Relaxed surfaces of SrCa4O5 (R-3m)

Miller indices refer to the conventional cell with roughly a = 3.4 Å, c = 42.4 Å. A slab's termination, or an adsorbate's site, needn't be the most stable one. Unless it was free, the lattice is the bulk crystal's, which may come from another functional.

A (1 0 -1 10) slab (12 Ca, 15 O and 3 Sr atoms), relaxed in r2SCAN:
30
Lattice="3.4403 0 0 0 17.226 0 0 0 20.4301" pbc="T T F"
Sr 1.72 5.172 7.63
O 0 7.052 7.746
Ca 1.72 1.661 7.83
O 0 3.339 7.789
Ca 1.72 8.757 7.847
O 0 10.437 7.907
Ca 1.72 12.129 7.897
O 0 13.817 7.892
Ca 1.72 15.508 7.861
O 0 17.195 7.858
Ca 0 0.001 10.198
O 1.72 1.695 10.181
Ca 0 3.404 10.164
O 1.72 5.075 10.181
Sr 0 6.92 10.215
O 1.72 8.765 10.25
O 1.72 12.145 10.249
Ca 0 13.839 10.232
O 1.72 15.533 10.215
Ca 0 10.436 10.266
O 0 0.023 12.538
Ca 1.72 1.711 12.533
O 0 3.403 12.523
Ca 1.72 5.083 12.583
O 0 10.501 12.641
Ca 1.72 12.179 12.6
O 0 13.871 12.572
Ca 1.72 15.558 12.57
O 0 6.787 12.684
Sr 1.72 8.668 12.8

A (1 0 -1 10) slab with F added as an adsorbate (24 Ca, 1 F, 30 O and 6 Sr atoms, net moment 1 μB), relaxed in r2SCAN with the first 40 atoms held:
61
Lattice="6.8805 0 0 0 17.226 0 0 0 20.4301" pbc="T T F"
Sr 1.72 5.172 6.38
Sr 5.16 5.172 6.38
O 0 3.339 6.539
O 3.44 3.339 6.539
O 0 7.052 6.496
O 3.44 7.052 6.496
Ca 1.72 1.661 6.58
Ca 5.16 1.661 6.58
Ca 1.72 8.757 6.597
Ca 5.16 8.757 6.597
Ca 1.72 12.129 6.647
Ca 5.16 12.129 6.647
O 0 13.817 6.642
O 3.44 13.817 6.642
Ca 1.72 15.508 6.611
Ca 5.16 15.508 6.611
O 0 17.195 6.608
O 3.44 17.195 6.608
O 0 10.437 6.657
O 3.44 10.437 6.657
Ca 0 0.001 8.948
Ca 3.44 0.001 8.948
O 1.72 1.695 8.931
O 5.16 1.695 8.931
Ca 0 3.404 8.914
Ca 3.44 3.404 8.914
O 1.72 5.075 8.931
O 5.16 5.075 8.931
Sr 0 6.92 8.965
Sr 3.44 6.92 8.965
O 1.72 8.765 9
O 5.16 8.765 9
Ca 0 10.436 9.016
Ca 3.44 10.436 9.016
O 1.72 12.145 8.999
O 5.16 12.145 8.999
Ca 0 13.839 8.982
Ca 3.44 13.839 8.982
O 1.72 15.533 8.965
O 5.16 15.533 8.965
O 3.578 3.411 11.186
O 6.783 3.405 11.207
O 0.01 0.02 11.303
O 3.448 0.027 11.295
Ca 5.227 1.65 11.298
Ca 5.163 12.18 11.35
O 0.001 13.871 11.32
O 3.443 13.871 11.32
Ca 5.158 15.542 11.326
Ca 1.729 15.56 11.321
Ca 1.689 1.722 11.414
Ca 5.231 5.152 11.355
O 3.452 6.786 11.443
O 0.003 10.502 11.39
O 3.443 10.503 11.39
Ca 1.721 12.18 11.351
Ca 1.691 5.068 11.484
O 0.011 6.79 11.455
Sr 1.73 8.668 11.551
Sr 5.161 8.685 11.558
F 2.213 3.369 12.94

A (1 0 -1 10) slab with F added as an adsorbate (24 Ca, 1 F, 30 O and 6 Sr atoms, net moment 0.9 μB), relaxed in r2SCAN with the first 40 atoms held:
61
Lattice="6.8805 0 0 0 17.226 0 0 0 20.4301" pbc="T T F"
Sr 1.72 5.172 6.38
Sr 5.16 5.172 6.38
O 0 3.339 6.539
O 3.44 3.339 6.539
O 0 7.052 6.496
O 3.44 7.052 6.496
Ca 1.72 1.661 6.58
Ca 5.16 1.661 6.58
Ca 1.72 8.757 6.597
Ca 5.16 8.757 6.597
Ca 1.72 12.129 6.647
Ca 5.16 12.129 6.647
O 0 13.817 6.642
O 3.44 13.817 6.642
Ca 1.72 15.508 6.611
Ca 5.16 15.508 6.611
O 0 17.195 6.608
O 3.44 17.195 6.608
O 0 10.437 6.657
O 3.44 10.437 6.657
Ca 0 0.001 8.948
Ca 3.44 0.001 8.948
O 1.72 1.695 8.931
O 5.16 1.695 8.931
Ca 0 3.404 8.914
Ca 3.44 3.404 8.914
O 1.72 5.075 8.931
O 5.16 5.075 8.931
Sr 0 6.92 8.965
Sr 3.44 6.92 8.965
O 1.72 8.765 9
O 5.16 8.765 9
Ca 0 10.436 9.016
Ca 3.44 10.436 9.016
O 1.72 12.145 8.999
O 5.16 12.145 8.999
Ca 0 13.839 8.982
Ca 3.44 13.839 8.982
O 1.72 15.533 8.965
O 5.16 15.533 8.965
O 0 0.021 11.284
O 3.44 0.021 11.284
Ca 1.721 1.704 11.289
Ca 5.16 1.704 11.289
O 0 3.373 11.263
O 3.44 3.367 11.266
Ca 1.709 5.067 11.338
Ca 5.172 5.067 11.338
O 3.44 6.658 11.32
O 3.441 10.614 11.285
O 0 13.896 11.314
O 3.44 13.904 11.317
Ca 1.721 15.556 11.327
Ca 5.16 15.556 11.327
O 0 10.532 11.417
Ca 1.72 12.173 11.358
Ca 5.161 12.174 11.358
O 0 6.736 11.452
Sr 1.775 8.676 11.764
Sr 5.102 8.677 11.769
F 3.439 8.622 13.445

A (1 0 -1 10) slab with F added as an adsorbate (24 Ca, 1 F, 30 O and 6 Sr atoms, net moment 0.9 μB), relaxed in r2SCAN with the first 40 atoms held:
61
Lattice="6.8805 0 0 0 17.226 0 0 0 20.4301" pbc="T T F"
Sr 1.72 5.172 6.38
Sr 5.16 5.172 6.38
O 0 3.339 6.539
O 3.44 3.339 6.539
O 0 7.052 6.496
O 3.44 7.052 6.496
Ca 1.72 1.661 6.58
Ca 5.16 1.661 6.58
Ca 1.72 8.757 6.597
Ca 5.16 8.757 6.597
Ca 1.72 12.129 6.647
Ca 5.16 12.129 6.647
O 0 13.817 6.642
O 3.44 13.817 6.642
Ca 1.72 15.508 6.611
Ca 5.16 15.508 6.611
O 0 17.195 6.608
O 3.44 17.195 6.608
O 0 10.437 6.657
O 3.44 10.437 6.657
Ca 0 0.001 8.948
Ca 3.44 0.001 8.948
O 1.72 1.695 8.931
O 5.16 1.695 8.931
Ca 0 3.404 8.914
Ca 3.44 3.404 8.914
O 1.72 5.075 8.931
O 5.16 5.075 8.931
Sr 0 6.92 8.965
Sr 3.44 6.92 8.965
O 1.72 8.765 9
O 5.16 8.765 9
Ca 0 10.436 9.016
Ca 3.44 10.436 9.016
O 1.72 12.145 8.999
O 5.16 12.145 8.999
Ca 0 13.839 8.982
Ca 3.44 13.839 8.982
O 1.72 15.533 8.965
O 5.16 15.533 8.965
O 3.441 0.025 11.284
O 6.88 0.025 11.284
Ca 1.72 1.712 11.288
Ca 5.16 1.71 11.287
O 3.442 3.398 11.27
O 6.879 3.398 11.27
Ca 1.72 5.105 11.342
Ca 5.161 5.076 11.342
O 3.559 10.489 11.277
O 6.763 10.489 11.278
O 3.443 13.881 11.333
O 6.878 13.881 11.333
Ca 1.72 15.539 11.326
Ca 5.16 15.559 11.333
O 3.442 6.775 11.445
O 6.88 6.775 11.445
Ca 5.162 12.204 11.352
Sr 5.162 8.621 11.57
Ca 1.719 12.121 11.555
Sr 1.72 8.757 11.734
F 1.733 10.633 13.261

A (1 0 -1 10) slab (24 Ca, 30 O and 6 Sr atoms), relaxed in HSE06+D4 with the first 40 atoms held:
60
Lattice="6.8805 0 0 0 17.226 0 0 0 20.4301" pbc="T T F"
Sr 1.72 5.172 6.38
Sr 5.16 5.172 6.38
O 0 3.339 6.539
O 3.44 3.339 6.539
O 0 7.052 6.496
O 3.44 7.052 6.496
Ca 1.72 1.661 6.58
Ca 5.16 1.661 6.58
Ca 1.72 8.757 6.597
Ca 5.16 8.757 6.597
Ca 1.72 12.129 6.647
Ca 5.16 12.129 6.647
O 0 13.817 6.642
O 3.44 13.817 6.642
Ca 1.72 15.508 6.611
Ca 5.16 15.508 6.611
O 0 17.195 6.608
O 3.44 17.195 6.608
O 0 10.437 6.657
O 3.44 10.437 6.657
Ca 0 0.001 8.948
Ca 3.44 0.001 8.948
O 1.72 1.695 8.931
O 5.16 1.695 8.931
Ca 0 3.404 8.914
Ca 3.44 3.404 8.914
O 1.72 5.075 8.931
O 5.16 5.075 8.931
Sr 0 6.92 8.965
Sr 3.44 6.92 8.965
O 1.72 8.765 9
O 5.16 8.765 9
Ca 0 10.436 9.016
Ca 3.44 10.436 9.016
O 1.72 12.145 8.999
O 5.16 12.145 8.999
Ca 0 13.839 8.982
Ca 3.44 13.839 8.982
O 1.72 15.533 8.965
O 5.16 15.533 8.965
O 0 0.023 11.284
O 3.44 0.023 11.284
Ca 1.72 1.712 11.27
Ca 5.16 1.712 11.27
O 0 3.405 11.27
O 3.44 3.405 11.27
Ca 1.72 5.086 11.32
Ca 5.16 5.086 11.32
Ca 1.72 12.175 11.337
Ca 5.16 12.175 11.337
O 0 13.868 11.318
O 3.44 13.868 11.318
Ca 1.72 15.557 11.306
Ca 5.16 15.557 11.306
O 0 6.794 11.423
O 3.44 6.794 11.423
O 0 10.495 11.388
O 3.44 10.495 11.388
Sr 1.72 8.668 11.526
Sr 5.16 8.668 11.526

A (1 0 -1 10) slab with F added as an adsorbate (24 Ca, 1 F, 30 O and 6 Sr atoms, net moment 1 μB), relaxed in HSE06+D4 with the first 40 atoms held:
61
Lattice="6.8805 0 0 0 17.226 0 0 0 20.4301" pbc="T T F"
Sr 1.72 5.172 6.38
Sr 5.16 5.172 6.38
O 0 3.339 6.539
O 3.44 3.339 6.539
O 0 7.052 6.496
O 3.44 7.052 6.496
Ca 1.72 1.661 6.58
Ca 5.16 1.661 6.58
Ca 1.72 8.757 6.597
Ca 5.16 8.757 6.597
Ca 1.72 12.129 6.647
Ca 5.16 12.129 6.647
O 0 13.817 6.642
O 3.44 13.817 6.642
Ca 1.72 15.508 6.611
Ca 5.16 15.508 6.611
O 0 17.195 6.608
O 3.44 17.195 6.608
O 0 10.437 6.657
O 3.44 10.437 6.657
Ca 0 0.001 8.948
Ca 3.44 0.001 8.948
O 1.72 1.695 8.931
O 5.16 1.695 8.931
Ca 0 3.404 8.914
Ca 3.44 3.404 8.914
O 1.72 5.075 8.931
O 5.16 5.075 8.931
Sr 0 6.92 8.965
Sr 3.44 6.92 8.965
O 1.72 8.765 9
O 5.16 8.765 9
Ca 0 10.436 9.016
Ca 3.44 10.436 9.016
O 1.72 12.145 8.999
O 5.16 12.145 8.999
Ca 0 13.839 8.982
Ca 3.44 13.839 8.982
O 1.72 15.533 8.965
O 5.16 15.533 8.965
O 3.589 3.413 11.184
O 6.783 3.407 11.195
O 0.01 0.018 11.296
O 3.451 0.029 11.286
Ca 5.236 1.642 11.287
Ca 5.241 5.162 11.341
Ca 1.72 12.178 11.338
Ca 5.163 12.178 11.337
O 0.001 13.869 11.313
O 3.444 13.869 11.313
Ca 5.157 15.539 11.313
Ca 1.73 15.559 11.308
Ca 1.68 1.719 11.406
O 0.013 6.796 11.44
O 3.456 6.789 11.427
O 0.003 10.497 11.38
O 3.444 10.5 11.38
Ca 1.682 5.076 11.473
Sr 1.73 8.67 11.529
Sr 5.161 8.689 11.535
F 2.236 3.375 12.916

A (1 0 -1 10) slab with F added as an adsorbate (24 Ca, 1 F, 30 O and 6 Sr atoms, net moment 1 μB), relaxed in HSE06+D4 with the first 40 atoms held:
61
Lattice="6.8805 0 0 0 17.226 0 0 0 20.4301" pbc="T T F"
Sr 1.72 5.172 6.38
Sr 5.16 5.172 6.38
O 0 3.339 6.539
O 3.44 3.339 6.539
O 0 7.052 6.496
O 3.44 7.052 6.496
Ca 1.72 1.661 6.58
Ca 5.16 1.661 6.58
Ca 1.72 8.757 6.597
Ca 5.16 8.757 6.597
Ca 1.72 12.129 6.647
Ca 5.16 12.129 6.647
O 0 13.817 6.642
O 3.44 13.817 6.642
Ca 1.72 15.508 6.611
Ca 5.16 15.508 6.611
O 0 17.195 6.608
O 3.44 17.195 6.608
O 0 10.437 6.657
O 3.44 10.437 6.657
Ca 0 0.001 8.948
Ca 3.44 0.001 8.948
O 1.72 1.695 8.931
O 5.16 1.695 8.931
Ca 0 3.404 8.914
Ca 3.44 3.404 8.914
O 1.72 5.075 8.931
O 5.16 5.075 8.931
Sr 0 6.92 8.965
Sr 3.44 6.92 8.965
O 1.72 8.765 9
O 5.16 8.765 9
Ca 0 10.436 9.016
Ca 3.44 10.436 9.016
O 1.72 12.145 8.999
O 5.16 12.145 8.999
Ca 0 13.839 8.982
Ca 3.44 13.839 8.982
O 1.72 15.533 8.965
O 5.16 15.533 8.965
O 0 0.033 11.278
O 3.44 0.032 11.277
Ca 1.727 1.675 11.272
Ca 5.153 1.675 11.272
O 0 3.379 11.266
O 3.44 3.408 11.267
Ca 1.643 5.005 11.34
Ca 5.238 5.004 11.34
O 3.441 6.667 11.339
O 3.441 10.565 11.317
Ca 1.727 12.188 11.334
Ca 5.153 12.187 11.334
O -0.001 13.893 11.307
O 3.44 13.897 11.311
Ca 1.719 15.545 11.308
Ca 5.161 15.545 11.308
O 0.001 6.711 11.418
O 0.001 10.521 11.412
Sr 1.728 8.747 11.673
Sr 5.155 8.746 11.673
F 3.442 8.072 13.209
